Relaxed structures from a DFT study of Ca on Al's site at the intrinsic stacking fault on (111) in AlP (F-43m)

They can include metastable forms, forms that only their symmetry keeps from distorting, and reference structures, such as a clean host or a free molecule. Many lattices were held, and may come from another functional. Learned potentials proposed many of the starting structures, and made any amorphous part.

A periodic cell with the fault and a point defect at one site (95 Al, 1 Ca and 96 P atoms, charge -1), relaxed in r2SCAN:
192
Lattice="11.6084 -6.7021 0 0 13.4042 0 0 0 25.2968" pbc="T T T"
P 9.679 -3.351 2.361
P 5.803 -3.349 2.35
P 0.002 0.002 2.358
P 3.87 0.002 2.358
P 7.738 0.003 2.35
P 1.936 3.351 2.358
P 5.802 3.35 2.361
P 9.677 3.353 2.351
P 0.001 6.701 2.351
P 3.872 6.701 2.351
P 7.742 6.705 2.351
P 1.936 10.058 2.361
Al 7.737 -4.464 3.141
Al 5.805 -1.116 3.145
Al 9.671 -1.114 3.141
Al 7.743 2.238 3.141
Al 1.936 5.587 3.145
Al 5.81 5.588 3.141
Al 9.675 5.586 3.146
Al 0.002 8.933 3.141
Al 3.87 8.933 3.141
Al 1.936 -1.112 3.156
Al 0.005 2.233 3.156
Al 3.867 2.233 3.156
P 7.733 -4.46 5.503
P 1.936 -1.11 5.522
P 5.803 -1.114 5.51
P 9.666 -1.112 5.503
P 0.007 2.232 5.522
P 3.865 2.232 5.522
P 7.747 2.241 5.503
P 1.936 5.583 5.51
P 5.815 5.59 5.503
P 9.678 5.588 5.51
P 0.003 8.928 5.503
P 3.869 8.928 5.503
Al 9.665 -5.576 6.294
Al 7.736 -2.23 6.307
Al 11.598 -2.228 6.293
Al 5.815 1.126 6.293
Al 9.675 1.118 6.303
Al 3.883 4.474 6.293
Al 7.745 4.472 6.307
Al 1.936 7.815 6.308
Al 5.806 7.82 6.303
Al 0.003 11.159 6.294
Al 3.869 11.159 6.294
Al 1.936 1.118 6.353
P 9.653 -5.572 8.647
P 11.588 -2.222 8.646
P 5.825 1.129 8.647
P 3.891 4.48 8.646
P 0.001 11.146 8.647
P 3.87 11.146 8.647
P 7.735 -2.231 8.674
P 1.935 1.117 8.728
P 9.674 1.117 8.665
P 7.744 4.471 8.674
P 1.935 7.814 8.674
P 5.804 7.819 8.664
Al 3.92 -0.029 9.443
Al 1.935 3.41 9.442
Al 11.559 6.673 9.442
Al 9.672 -3.349 9.472
Al 7.744 0.003 9.475
Al 11.604 0.003 9.475
Al 9.675 3.346 9.475
Al 5.807 3.353 9.471
Al 3.875 6.704 9.475
Al 7.735 6.705 9.475
Al 5.805 10.048 9.475
Al 1.935 10.05 9.472
P 4.153 -0.164 11.736
P 1.935 3.682 11.735
P 11.32 6.535 11.735
P 9.686 -3.359 11.849
P 7.796 -0.014 11.848
P 11.59 0.056 11.848
P 5.792 3.344 11.849
P 9.633 3.307 11.848
P 7.68 6.688 11.848
P 3.886 6.758 11.848
P 5.844 10.01 11.848
P 1.935 10.066 11.85
Ca 1.931 1.117 12.53
Al 7.75 -2.241 12.634
Al 11.596 -2.169 12.631
Al 5.867 1.094 12.631
Al 11.557 4.423 12.631
Al 3.881 4.533 12.631
Al 7.728 4.461 12.634
Al 1.934 7.831 12.634
Al 9.61 7.796 12.631
Al 3.92 11.127 12.631
Al 9.673 1.116 12.659
Al 5.803 7.819 12.659
P 3.874 -2.232 15.019
P 7.74 -2.236 15.018
P 5.803 1.11 15.019
P 9.673 1.116 15.038
P 0.005 4.469 15.019
P 3.863 4.469 15.019
P 7.737 4.466 15.018
P 11.603 4.471 15.019
P 1.934 7.82 15.018
P 5.804 7.818 15.038
P 9.674 7.812 15.019
P 1.935 1.116 15.244
Al 9.677 -3.355 15.795
Al 5.803 -3.348 15.808
Al 3.87 -0.002 15.849
Al 7.734 -0.002 15.808
Al 5.799 3.347 15.794
Al 1.934 3.351 15.85
Al 9.674 3.354 15.808
Al 0.003 6.698 15.808
Al 3.866 6.698 15.808
Al 7.743 6.7 15.808
Al 11.607 6.701 15.85
Al 1.934 10.057 15.794
P 5.809 -3.352 18.184
P 9.677 -3.355 18.173
P 3.894 -0.016 18.221
P 7.74 -0.007 18.184
P 5.799 3.347 18.173
P 1.934 3.38 18.221
P 9.667 3.35 18.184
P 0.002 6.706 18.184
P 3.865 6.706 18.184
P 7.736 6.696 18.184
P 11.582 6.686 18.222
P 1.934 10.057 18.173
Al 1.934 -1.115 18.969
Al 5.818 -1.127 18.994
Al 9.678 -1.121 18.961
Al 0.002 2.232 18.969
Al 3.866 2.231 18.969
Al 7.733 2.23 18.961
Al 11.607 2.239 18.961
Al 1.934 5.601 18.994
Al 5.798 5.581 18.961
Al 9.658 5.576 18.994
Al 3.869 8.941 18.961
Al 7.743 8.932 18.961
P 7.742 -4.47 21.336
P 11.607 -4.468 21.343
P 9.676 -1.119 21.336
P 3.87 2.234 21.343
P 7.736 2.232 21.336
P 5.801 5.583 21.336
P 0 8.939 21.336
P 3.869 8.938 21.336
P 1.934 12.285 21.343
P 5.813 -1.123 21.361
P 1.934 5.596 21.361
P 9.664 5.579 21.361
Al 9.673 -5.586 22.129
Al 3.869 -2.235 22.129
Al 7.747 -2.24 22.133
Al 1.934 1.116 22.126
Al 5.803 1.116 22.129
Al 9.673 1.117 22.119
Al 0 4.468 22.129
Al 3.869 4.467 22.129
Al 7.729 4.462 22.133
Al 1.934 7.829 22.133
Al 5.804 7.819 22.119
Al -0.001 11.17 22.129
P 9.675 -5.584 24.498
P 3.869 -2.234 24.498
P 7.745 -2.236 24.502
P 1.935 1.117 24.497
P 5.803 1.117 24.498
P 9.674 1.118 24.49
P 0 4.468 24.498
P 3.87 4.468 24.498
P 7.734 4.465 24.502
P 1.935 7.825 24.502
P 5.805 7.819 24.49
P 0.001 11.171 24.499
Al 5.805 -3.351 25.281
Al 9.678 -3.353 25.292
Al 0.001 0 25.287
Al 3.869 0 25.286
Al 7.74 0.001 25.281
Al 5.801 3.349 25.291
Al 1.935 3.351 25.287
Al 9.674 3.351 25.282
Al 0 6.703 25.281
Al 3.87 6.703 25.281
Al 7.739 6.702 25.281
Al 1.935 10.057 25.292

A periodic cell with the fault and a point defect at one site (95 Al, 1 Ca and 96 P atoms, charge -1), relaxed in r2SCAN:
192
Lattice="11.6084 -6.7021 0 0 13.4042 0 0 0 25.2968" pbc="T T T"
P 9.673 -3.355 2.347
P 5.786 -3.341 2.335
P 3.867 0.002 2.347
P 1.935 3.348 2.347
P 5.822 3.361 2.335
P 9.676 3.351 2.347
P 0 6.681 2.335
P 7.741 6.703 2.347
P 1.931 10.054 2.346
P -0.001 0 2.355
P 7.739 -0.001 2.358
P 3.869 6.702 2.358
Al 7.719 -4.457 3.114
Al 5.798 -1.113 3.147
Al 9.673 -1.125 3.147
Al 3.89 2.245 3.114
Al 7.745 2.236 3.147
Al 1.935 5.578 3.147
Al 5.81 5.589 3.147
Al 0 8.912 3.114
Al 3.862 8.939 3.147
Al 1.935 -1.117 3.151
Al 0 2.234 3.152
Al 9.673 5.584 3.152
P 7.704 -4.449 5.459
P 1.928 -1.113 5.513
P 5.794 -1.111 5.513
P 9.672 -1.129 5.513
P 0 2.228 5.514
P 7.749 2.238 5.513
P 3.904 2.254 5.459
P 1.936 5.574 5.513
P 5.814 5.592 5.514
P 9.679 5.588 5.514
P 0 8.896 5.459
P 3.859 8.941 5.513
Al 9.628 -5.559 6.271
Al 3.859 -2.228 6.315
Al 7.727 -2.233 6.303
Al 1.981 1.144 6.271
Al 5.811 1.126 6.303
Al 9.679 1.106 6.303
Al 0 4.457 6.315
Al 3.881 4.469 6.303
Al 7.749 4.473 6.315
Al 1.93 7.808 6.303
Al 5.797 7.828 6.303
Al 0 11.117 6.271
P 9.436 -5.447 8.571
P 2.174 1.256 8.57
P 0 10.896 8.571
P 3.853 -2.224 8.685
P 7.698 -2.2 8.672
P 5.855 1.135 8.672
P 9.665 1.065 8.672
P 0.001 4.449 8.685
P 3.911 4.502 8.672
P 7.756 4.477 8.686
P 1.945 7.767 8.672
P 5.755 7.838 8.672
Al 5.788 -3.341 9.466
Al 9.622 -3.321 9.454
Ca 0.002 0.001 9.503
Al 3.921 0.031 9.454
Al 7.74 0 9.47
Al 9.675 3.291 9.454
Al 1.988 3.381 9.454
Al 5.821 3.36 9.466
Al 0.001 6.684 9.466
Al 3.87 6.702 9.47
Al 7.688 6.732 9.454
Al 1.934 9.994 9.454
P 9.671 -3.356 11.847
P 3.866 0.006 11.847
P 1.939 3.346 11.847
P 9.681 3.351 11.847
P 7.743 6.708 11.847
P 1.928 10.054 11.847
P 5.802 -3.35 11.851
P 7.739 0 11.851
P 5.807 3.352 11.851
P 0.001 6.7 11.851
P 3.87 6.702 11.851
P 0 0.001 12.179
Al 3.864 -2.231 12.635
Al 7.743 -2.235 12.637
Al 5.802 1.114 12.637
Al 9.673 1.121 12.637
Al 0.001 4.462 12.635
Al 3.867 4.467 12.637
Al 7.745 4.471 12.636
Al 1.936 7.823 12.637
Al 5.807 7.816 12.638
Al 9.657 -5.575 12.709
Al 1.952 1.127 12.71
Al 0 11.151 12.709
P 3.864 -2.23 15.023
P 7.736 -2.231 15.021
P 5.81 1.119 15.021
P 9.674 1.112 15.021
P 0.001 4.461 15.023
P 3.875 4.471 15.021
P 7.746 4.472 15.024
P 1.936 7.814 15.021
P 5.8 7.822 15.022
P 9.641 -5.566 15.082
P 1.969 1.137 15.083
P 0.001 11.132 15.082
Al 5.8 -3.348 15.802
Al 9.667 -3.336 15.83
Al 0.001 0 15.775
Al 3.887 0 15.83
Al 7.74 0 15.803
Al 9.666 3.337 15.83
Al 1.944 3.366 15.83
Al 5.81 3.354 15.802
Al 0.001 6.697 15.802
Al 3.87 6.702 15.803
Al 7.723 6.702 15.83
Al 1.944 10.039 15.83
P 5.807 -3.352 18.177
P 9.675 -3.342 18.197
P 0.001 0 18.162
P 3.879 -0.005 18.197
P 7.74 0 18.178
P 5.803 3.35 18.177
P 9.666 3.346 18.197
P 1.936 3.361 18.197
P 0.001 6.704 18.177
P 3.871 6.702 18.178
P 7.732 6.697 18.197
P 1.944 10.049 18.197
Al 7.74 -4.468 18.969
Al 1.931 -1.114 18.962
Al 5.812 -1.122 18.973
Al 9.675 -1.109 18.973
Al 0.001 2.228 18.962
Al 3.871 2.234 18.969
Al 7.733 2.23 18.973
Al 1.935 5.593 18.973
Al 5.799 5.581 18.973
Al 9.679 5.588 18.962
Al 0.001 8.936 18.969
Al 3.877 8.933 18.973
P 7.74 -4.469 21.34
P 1.933 -1.116 21.332
P 5.809 -1.119 21.34
P 9.674 -1.114 21.34
P 0.001 2.231 21.332
P 3.87 2.234 21.34
P 7.736 2.231 21.34
P 1.936 5.589 21.34
P 5.801 5.583 21.34
P 9.676 5.586 21.332
P 0 8.936 21.34
P 3.873 8.934 21.34
Al 9.676 -5.586 22.124
Al 3.868 -2.233 22.117
Al 7.742 -2.235 22.129
Al 1.934 1.116 22.124
Al 5.803 1.115 22.129
Al 9.673 1.119 22.129
Al 0.001 4.465 22.117
Al 3.868 4.468 22.129
Al 7.741 4.469 22.117
Al 1.936 7.821 22.128
Al 5.806 7.817 22.129
Al 0 11.172 22.124
P 9.674 -5.586 24.491
P 3.865 -2.232 24.481
P 7.739 -2.235 24.495
P 1.934 1.116 24.491
P 5.805 1.116 24.495
P 9.673 1.116 24.495
P 0 4.462 24.481
P 3.869 4.468 24.495
P 7.744 4.47 24.481
P 1.935 7.819 24.494
P 5.804 7.818 24.495
P 0 11.171 24.491
Al 9.676 -3.352 25.281
Al 5.796 -3.347 25.273
Al 0 0 25.287
Al 3.868 -0.002 25.281
Al 7.739 -0.001 25.288
Al 1.933 3.35 25.281
Al 5.812 3.355 25.273
Al 9.673 3.352 25.281
Al 0 6.692 25.272
Al 3.869 6.702 25.288
Al 7.74 6.7 25.281
Al 1.935 10.055 25.28

A periodic cell with the fault and a point defect at one site (95 Al, 1 Ca and 96 P atoms, charge -1), relaxed in r2SCAN:
192
Lattice="11.6084 -6.7021 0 0 13.4042 0 0 0 25.2968" pbc="T T T"
P 5.811 -3.355 2.365
P 9.675 -3.352 2.362
P 0 0 2.359
P 3.869 0 2.362
P 7.74 0 2.352
P 5.799 3.348 2.365
P 1.935 3.351 2.362
P 9.674 3.351 2.362
P 0.001 6.708 2.365
P 3.87 6.702 2.352
P 7.74 6.702 2.362
P 1.935 10.053 2.362
Al 1.934 -1.117 3.15
Al 5.806 -1.117 3.144
Al 9.673 -1.116 3.144
Al 0.001 2.233 3.15
Al 7.739 2.232 3.144
Al 1.936 5.586 3.144
Al 5.803 5.585 3.144
Al 9.675 5.585 3.15
Al 3.871 8.935 3.144
Al 7.744 -4.471 3.155
Al 3.866 2.232 3.155
Al 0 8.94 3.155
P 7.744 -4.471 5.521
P 1.934 -1.117 5.518
P 5.805 -1.115 5.509
P 9.672 -1.117 5.509
P 0 2.233 5.518
P 3.866 2.232 5.522
P 7.74 2.232 5.509
P 1.937 5.585 5.509
P 5.803 5.587 5.509
P 9.675 5.585 5.518
P 0 8.941 5.522
P 3.868 8.934 5.509
Al 9.678 -5.588 6.318
Al 3.872 -2.236 6.298
Al 7.737 -2.233 6.302
Al 1.931 1.115 6.318
Al 5.806 1.118 6.302
Al 9.674 1.115 6.303
Al 0 4.471 6.298
Al 3.872 4.469 6.303
Al 7.736 4.467 6.298
Al 1.935 7.817 6.303
Al 5.803 7.821 6.302
Al 0 11.175 6.318
P 9.677 -5.587 8.684
P 3.876 -2.238 8.658
P 7.735 -2.231 8.664
P 1.931 1.115 8.684
P 5.809 1.119 8.665
P 9.673 1.112 8.664
P 0 4.475 8.658
P 3.873 4.471 8.665
P 7.733 4.465 8.658
P 1.935 7.814 8.665
P 5.8 7.821 8.664
P 0 11.174 8.684
Al 5.806 -3.352 9.472
Al 9.674 -3.34 9.457
Al 0 0 9.515
Al 3.879 -0.006 9.457
Al 7.739 0 9.47
Al 9.664 3.346 9.457
Al 1.935 3.362 9.457
Al 5.802 3.35 9.472
Al 0 6.704 9.473
Al 3.87 6.702 9.47
Al 7.729 6.697 9.457
Al 1.945 10.048 9.457
P 5.811 -3.354 11.846
P 9.674 -3.325 11.817
P 3.892 -0.013 11.817
P 7.739 0 11.839
P 5.798 3.348 11.846
P 9.651 3.339 11.817
P 1.934 3.377 11.817
P 0 6.709 11.846
P 3.87 6.702 11.839
P 7.717 6.689 11.817
P 1.958 10.041 11.817
P 0 0 11.897
Al 9.624 -5.556 12.609
Al 3.873 -2.236 12.64
Al 7.74 -2.229 12.648
Al 1.985 1.146 12.609
Al 5.808 1.114 12.648
Al 9.669 1.115 12.648
Al 0 4.472 12.64
Al 3.868 4.473 12.648
Al 7.735 4.466 12.64
Al 1.94 7.817 12.648
Al 5.8 7.816 12.648
Al 0 11.112 12.609
P 9.388 -5.42 14.902
P 2.219 1.281 14.903
P 0 10.841 14.903
P 3.86 -2.229 15.016
P 7.701 -2.192 15.021
P 5.86 1.13 15.021
P 9.657 1.062 15.021
P 0 4.456 15.016
P 3.908 4.51 15.021
P 7.749 4.474 15.016
P 1.952 7.765 15.021
P 5.749 7.831 15.021
Ca -0.001 0 15.694
Al 5.794 -3.345 15.799
Al 9.628 -3.308 15.794
Al 3.93 0.018 15.794
Al 7.739 0 15.825
Al 9.66 3.289 15.794
Al 1.981 3.394 15.794
Al 5.815 3.357 15.799
Al 0 6.69 15.799
Al 3.87 6.702 15.825
Al 7.679 6.72 15.794
Al 1.95 9.992 15.794
P 5.804 -3.351 18.176
P 9.68 -3.351 18.176
P 3.868 -0.005 18.176
P 7.74 0 18.197
P 1.93 3.351 18.177
P 5.806 3.351 18.177
P 9.671 3.354 18.176
P 0.001 6.701 18.177
P 3.87 6.702 18.197
P 7.741 6.697 18.176
P 1.938 10.057 18.176
P 0.001 -0.001 18.407
Al 7.743 -4.47 18.954
Al 1.936 -1.118 19.012
Al 5.8 -1.117 18.968
Al 9.677 -1.122 18.968
Al 0.001 2.234 19.011
Al 3.866 2.231 18.954
Al 7.742 2.238 18.968
Al 1.933 5.58 18.968
Al 5.81 5.585 18.968
Al 9.673 5.584 19.012
Al 0.001 8.94 18.954
Al 3.868 8.941 18.968
P 7.743 -4.47 21.333
P 5.807 -1.122 21.345
P 9.678 -1.113 21.345
P 3.867 2.232 21.333
P 7.735 2.234 21.345
P 1.932 5.589 21.345
P 5.803 5.58 21.345
P 0.001 8.939 21.333
P 3.875 8.936 21.345
P 1.962 -1.133 21.383
P 0.001 2.264 21.382
P 9.648 5.569 21.382
Al 9.677 -5.587 22.128
Al 7.745 -2.237 22.121
Al 1.933 1.115 22.128
Al 5.8 1.114 22.122
Al 9.674 1.122 22.122
Al 3.866 4.465 22.122
Al 1.936 7.824 22.122
Al 5.81 7.816 22.121
Al 0.001 11.172 22.128
Al 3.886 -2.243 22.155
Al 0.001 4.485 22.155
Al 7.724 4.459 22.155
P 9.673 -5.585 24.502
P 3.88 -2.24 24.522
P 7.743 -2.236 24.496
P 1.937 1.117 24.502
P 5.802 1.115 24.496
P 9.674 1.12 24.496
P 0.001 4.479 24.522
P 3.868 4.466 24.496
P 7.73 4.462 24.522
P 1.935 7.822 24.496
P 5.808 7.817 24.496
P 0.001 11.168 24.503
Al 5.815 -3.357 25.293
Al 9.675 -3.352 25.289
Al 0.001 -0.001 25.284
Al 3.87 -0.001 25.289
Al 7.74 -0.001 25.279
Al 5.796 3.345 25.294
Al 1.936 3.351 25.289
Al 9.674 3.351 25.289
Al 0.001 6.712 25.294
Al 3.87 6.702 25.279
Al 7.74 6.702 25.289
Al 1.936 10.053 25.289

A periodic cell with the fault and a point defect at one site (95 Al, 1 Ca and 96 P atoms, charge -1), relaxed in r2SCAN:
192
Lattice="11.6084 -6.7021 0 0 13.4042 0 0 0 25.2968" pbc="T T T"
P 9.639 -3.331 2.299
P 5.838 3.372 2.298
P 1.934 10.013 2.299
P 5.794 -3.346 2.353
P 0.005 0.003 2.353
P 3.863 0.004 2.352
P 7.73 0.007 2.354
P 11.607 -0.01 2.354
P 1.934 3.345 2.353
P 9.683 3.355 2.354
P 3.87 6.692 2.354
P 7.747 6.709 2.354
Al 7.733 -4.458 3.144
Al 11.562 -4.441 3.109
Al 9.662 -1.116 3.144
Al 7.744 2.244 3.144
Al 3.915 2.261 3.11
Al 5.815 5.586 3.144
Al 0.005 8.927 3.144
Al 3.865 8.927 3.144
Al 1.934 12.234 3.11
Al 5.794 -1.111 3.153
Al 1.935 5.574 3.153
Al 9.683 5.591 3.153
P 11.368 -4.33 5.408
P 4.108 2.372 5.409
P 1.934 12.013 5.41
P 5.791 -1.109 5.523
P 9.635 -1.083 5.514
P 11.599 2.184 5.515
P 7.787 2.251 5.514
P 1.935 5.57 5.523
P 5.842 5.619 5.514
P 9.686 5.593 5.523
P 3.879 8.887 5.514
P 7.69 8.953 5.514
Al 7.724 -2.225 6.302
Al 11.561 -2.203 6.288
Ca 1.933 1.119 6.333
Al 5.854 1.143 6.288
Al 9.674 1.117 6.306
Al 11.605 4.412 6.288
Al 3.917 4.498 6.288
Al 7.752 4.476 6.302
Al 1.935 7.802 6.302
Al 5.804 7.82 6.306
Al 9.623 7.845 6.288
Al 3.872 11.115 6.288
P 9.678 -5.587 8.675
P 3.869 -2.23 8.675
P 7.739 -2.234 8.68
P 5.8 1.115 8.675
P 9.674 1.117 8.681
P 0.004 4.465 8.675
P 3.866 4.465 8.675
P 7.739 4.468 8.68
P 1.935 7.818 8.68
P 5.804 7.819 8.681
P 0 11.174 8.675
P 1.935 1.116 9.009
Al 9.678 -3.354 9.469
Al 3.886 -0.009 9.538
Al 7.735 0.004 9.468
Al 11.607 -0.006 9.467
Al 5.8 3.349 9.469
Al 1.935 3.369 9.538
Al 9.679 3.352 9.467
Al 3.871 6.696 9.468
Al 7.743 6.706 9.467
Al 11.593 6.693 9.538
Al 1.935 10.058 9.469
Al 5.799 10.055 9.467
P 5.808 -3.353 11.851
P 9.679 -3.354 11.856
P 3.904 -0.02 11.91
P 7.743 -0.002 11.852
P 5.8 3.349 11.856
P 9.67 3.349 11.851
P 1.935 3.391 11.91
P 0 6.706 11.851
P 3.87 6.707 11.852
P 7.736 6.7 11.851
P 11.575 6.682 11.91
P 1.935 10.058 11.856
Al 7.743 -2.236 12.64
Al 1.935 1.117 12.607
Al 9.674 1.117 12.637
Al 7.736 4.466 12.64
Al 1.935 7.823 12.64
Al 5.805 7.82 12.637
Al 11.6 -2.22 12.667
Al 5.821 1.118 12.667
Al 3.879 4.482 12.667
Al 11.601 4.453 12.667
Al 9.658 7.82 12.667
Al 3.877 11.155 12.667
P 9.667 -5.579 15.041
P 7.738 -2.232 15.022
P 11.601 -2.23 15.041
P 1.935 1.118 15.002
P 5.812 1.123 15.041
P 9.674 1.118 15.018
P 3.879 4.472 15.041
P 7.742 4.47 15.022
P 1.935 7.817 15.022
P 5.805 7.819 15.018
P 0.002 11.162 15.041
P 3.869 11.162 15.041
Al 5.807 -3.354 15.811
Al 9.667 -3.346 15.821
Al 0.006 0.003 15.799
Al 3.865 0.003 15.798
Al 7.744 0 15.811
Al 11.607 0.005 15.811
Al 1.935 3.346 15.799
Al 9.672 3.348 15.811
Al 5.812 3.356 15.821
Al 3.872 6.706 15.811
Al 7.736 6.703 15.811
Al 1.935 10.045 15.821
P 5.807 -3.353 18.179
P 9.672 -3.349 18.188
P 0.002 0.002 18.169
P 3.868 0.002 18.169
P 7.742 0 18.179
P 1.935 3.349 18.169
P 9.672 3.35 18.179
P 5.807 3.353 18.188
P 0 6.706 18.179
P 3.871 6.706 18.179
P 7.737 6.702 18.179
P 1.935 10.052 18.188
Al 1.935 -1.114 18.963
Al 5.802 -1.115 18.956
Al 9.676 -1.115 18.971
Al 0.003 2.234 18.963
Al 3.868 2.233 18.963
Al 7.74 2.233 18.971
Al 11.607 2.235 18.971
Al 1.935 5.583 18.956
Al 5.804 5.588 18.97
Al 9.677 5.587 18.956
Al 3.872 8.937 18.971
Al 7.738 8.935 18.97
P 7.738 -4.468 21.336
P 1.935 -1.115 21.33
P 5.8 -1.113 21.32
P 9.674 -1.115 21.336
P 0.001 2.234 21.33
P 3.868 2.234 21.33
P 7.741 2.234 21.336
P 1.935 5.58 21.32
P 5.805 5.588 21.336
P 9.678 5.589 21.32
P -0.001 8.936 21.336
P 3.871 8.936 21.336
Al 9.675 -5.585 22.12
Al 3.87 -2.231 22.12
Al 7.731 -2.228 22.113
Al 1.935 1.118 22.127
Al 5.803 1.117 22.12
Al 9.674 1.118 22.131
Al 0.002 4.468 22.12
Al 3.868 4.468 22.12
Al 7.747 4.473 22.113
Al 1.935 7.81 22.113
Al 5.804 7.82 22.131
Al 0 11.173 22.12
P 9.675 -5.583 24.483
P 3.867 -2.233 24.483
P 7.721 -2.223 24.472
P 1.935 1.118 24.491
P 5.802 1.119 24.483
P 9.673 1.118 24.497
P -0.001 4.466 24.483
P 3.87 4.466 24.483
P 7.757 4.479 24.472
P 1.935 7.799 24.472
P 5.804 7.82 24.497
P 0.002 11.171 24.483
Al 5.824 3.363 25.25
Al 5.798 -3.347 25.284
Al 9.654 -3.339 25.25
Al 0 0.001 25.288
Al 3.869 0 25.288
Al 7.733 0.005 25.284
Al 1.935 3.352 25.288
Al 9.68 3.355 25.285
Al -0.001 6.695 25.285
Al 3.87 6.696 25.284
Al 7.745 6.707 25.285
Al 1.935 10.031 25.25

A periodic cell with the fault and a point defect at one site (95 Al, 1 Ca and 96 P atoms, charge -1), relaxed in r2SCAN:
192
Lattice="11.6084 -6.7021 0 0 13.4042 0 0 0 25.2968" pbc="T T T"
Al 3.886 -0.009 0.056
Al 1.936 3.37 0.057
Al 11.594 6.693 0.056
P 5.812 -3.352 2.362
P 9.678 -3.353 2.356
P 3.907 -0.021 2.422
P 7.744 -0.006 2.363
P 5.802 3.349 2.356
P 1.936 3.393 2.423
P 9.668 3.35 2.363
P 0.004 6.708 2.363
P 3.868 6.708 2.362
P 7.736 6.696 2.363
P 11.573 6.681 2.422
P 1.936 10.057 2.356
Al 9.681 -1.119 3.142
Al 7.736 2.229 3.142
Al 5.799 5.583 3.142
Al 0 8.942 3.142
Al 3.872 8.942 3.142
Al 7.745 8.931 3.142
Al 1.936 -1.115 3.153
Al 5.829 -1.131 3.184
Al 0.003 2.233 3.153
Al 3.869 2.233 3.153
Al 1.936 5.613 3.184
Al 9.651 5.571 3.184
P 7.743 -4.47 5.517
P 11.606 -4.467 5.527
P 5.819 -1.125 5.549
P 9.677 -1.119 5.517
P 3.873 2.235 5.527
P 7.737 2.232 5.517
P 1.935 5.601 5.549
P 5.802 5.583 5.517
P 9.66 5.576 5.549
P 0 8.94 5.517
P 3.87 8.939 5.517
P 1.935 12.284 5.526
Al 3.871 -2.234 6.31
Al 7.751 -2.241 6.317
Al 1.935 1.117 6.305
Al 5.805 1.116 6.311
Al 9.674 1.117 6.299
Al 0.001 4.469 6.31
Al 3.869 4.469 6.311
Al 7.727 4.461 6.317
Al 1.935 7.833 6.317
Al 5.805 7.819 6.299
Al 9.674 7.818 6.31
Al -0.001 11.17 6.31
P 9.673 -5.585 8.679
P 3.869 -2.235 8.679
P 7.745 -2.237 8.684
P 1.935 1.117 8.674
P 5.805 1.117 8.679
P 9.673 1.117 8.668
P -0.001 4.468 8.679
P 3.87 4.468 8.679
P 7.733 4.465 8.684
P 1.935 7.826 8.683
P 5.804 7.819 8.668
P 0 11.17 8.679
Al 9.677 -3.353 9.478
Al 0 0 9.47
Al 3.869 0 9.47
Al 7.741 0.001 9.468
Al 11.607 0.001 9.467
Al 5.801 3.349 9.478
Al 9.674 3.349 9.467
Al 1.935 3.35 9.47
Al 3.871 6.703 9.467
Al 7.737 6.703 9.468
Al 1.934 10.057 9.478
Al 5.804 10.051 9.467
P 9.673 -3.351 11.849
P 0 0.001 11.843
P 3.868 0.001 11.843
P 7.74 0.004 11.839
P 11.604 -0.001 11.839
P 9.676 3.348 11.839
P 1.934 3.35 11.843
P 5.804 3.351 11.849
P 3.873 6.702 11.839
P 7.737 6.706 11.839
P 1.934 10.053 11.849
P 5.801 10.051 11.839
Al 3.87 -2.233 12.639
Al 7.732 -2.23 12.63
Al 1.934 1.117 12.644
Al 5.804 1.115 12.639
Al 9.673 1.117 12.643
Al 0.001 4.469 12.639
Al 3.867 4.469 12.639
Al 7.745 4.472 12.63
Al 11.606 4.469 12.639
Al 1.934 7.812 12.629
Al 5.803 7.819 12.643
Al 9.673 7.817 12.639
P 9.674 -5.582 15.008
P 3.866 -2.233 15.008
P 7.721 -2.223 14.996
P 11.607 -2.236 15.008
P 1.934 1.117 15.014
P 5.803 1.12 15.008
P 9.673 1.118 15.016
P 3.87 4.466 15.008
P 7.757 4.479 14.995
P 1.934 7.799 14.995
P 5.804 7.82 15.016
P 0.002 11.171 15.008
Al 5.797 -3.348 15.806
Al 9.653 -3.339 15.775
Al -0.001 0 15.81
Al 3.87 0 15.81
Al 7.734 0.005 15.806
Al 11.607 -0.006 15.806
Al 1.935 3.352 15.81
Al 5.824 3.363 15.774
Al 9.679 3.354 15.807
Al 3.87 6.696 15.806
Al 7.743 6.707 15.806
Al 1.934 10.03 15.774
P 9.64 -3.331 18.12
P 5.839 3.371 18.119
P 1.935 10.014 18.119
P 0.006 0.004 18.171
P 3.864 0.004 18.171
P 7.731 0.007 18.172
P 11.607 -0.009 18.171
P 1.935 3.345 18.171
P 9.684 3.355 18.172
P 3.871 6.693 18.171
P 7.747 6.709 18.171
P 5.795 10.057 18.171
Al 11.564 -4.442 18.93
Al 3.915 2.261 18.929
Al 1.935 12.235 18.93
Al 7.733 -4.459 18.963
Al 5.795 -1.112 18.969
Al 9.664 -1.116 18.963
Al 7.745 2.243 18.963
Al 1.935 5.575 18.97
Al 5.815 5.586 18.962
Al 9.684 5.591 18.97
Al 0.005 8.927 18.963
Al 3.865 8.927 18.963
P 11.376 -4.333 21.23
P 4.108 2.372 21.228
P 1.936 12.014 21.228
P 5.792 -1.109 21.338
P 9.637 -1.084 21.333
P 7.789 2.249 21.333
P 11.599 2.184 21.333
P 1.936 5.57 21.339
P 5.843 5.619 21.332
P 9.688 5.592 21.339
P 3.881 8.886 21.333
P 7.692 8.952 21.333
Al 7.726 -2.226 22.118
Al 11.564 -2.204 22.105
Al 5.855 1.142 22.105
Al 9.675 1.116 22.127
Al 11.606 4.413 22.105
Al 3.917 4.499 22.105
Al 7.754 4.476 22.118
Al 1.936 7.803 22.118
Al 5.806 7.819 22.127
Al 9.626 7.844 22.105
Al 3.874 11.115 22.105
Ca 1.94 1.116 22.164
P 3.872 -2.228 24.491
P 7.74 -2.235 24.495
P 5.801 1.113 24.492
P 9.675 1.117 24.504
P 0.006 4.467 24.492
P 3.865 4.466 24.492
P 7.74 4.468 24.495
P 1.936 7.819 24.495
P 5.806 7.819 24.504
P 9.679 7.815 24.492
P 0 11.176 24.492
P 1.936 1.118 24.842
Al 9.68 -3.354 25.274
Al 5.802 -3.348 25.281
Al 7.735 0.001 25.281
Al 5.8 3.348 25.275
Al 9.679 3.354 25.281
Al 0.003 6.697 25.281
Al 3.869 6.697 25.281
Al 7.745 6.703 25.282
Al 1.936 10.059 25.274
